Relaxed structures from a DFT study of the gas-phase protolysis WF6 + CH3CH(CH3)OH → W(CH3CH(CH3)O)F5 + HF

They can include metastable forms and fragments. Learned potentials proposed many of the starting structures.

A free molecule (3 C, 5 F, 7 H, 1 O and 1 W atoms, singlet), relaxed in ωB97X-D3(BJ):
17
pbc="F F F"
W -0.544 1.87 -0.736
C -0.643 -1.855 -0.035
H -0.381 -2.86 0.328
H -0.276 -1.746 -1.066
H -1.739 -1.759 -0.036
C -0.011 -0.808 0.867
H -0.402 -0.896 1.893
C 1.509 -0.826 0.876
H 1.907 -0.015 1.503
H 1.901 -0.708 -0.146
H 1.864 -1.787 1.279
O -0.438 0.49 0.415
F 1.121 2.51 -0.222
F -2.225 1.37 -1.334
F -0.556 3.205 -2.025
F 0.252 0.806 -2.042
F -1.34 3.011 0.48
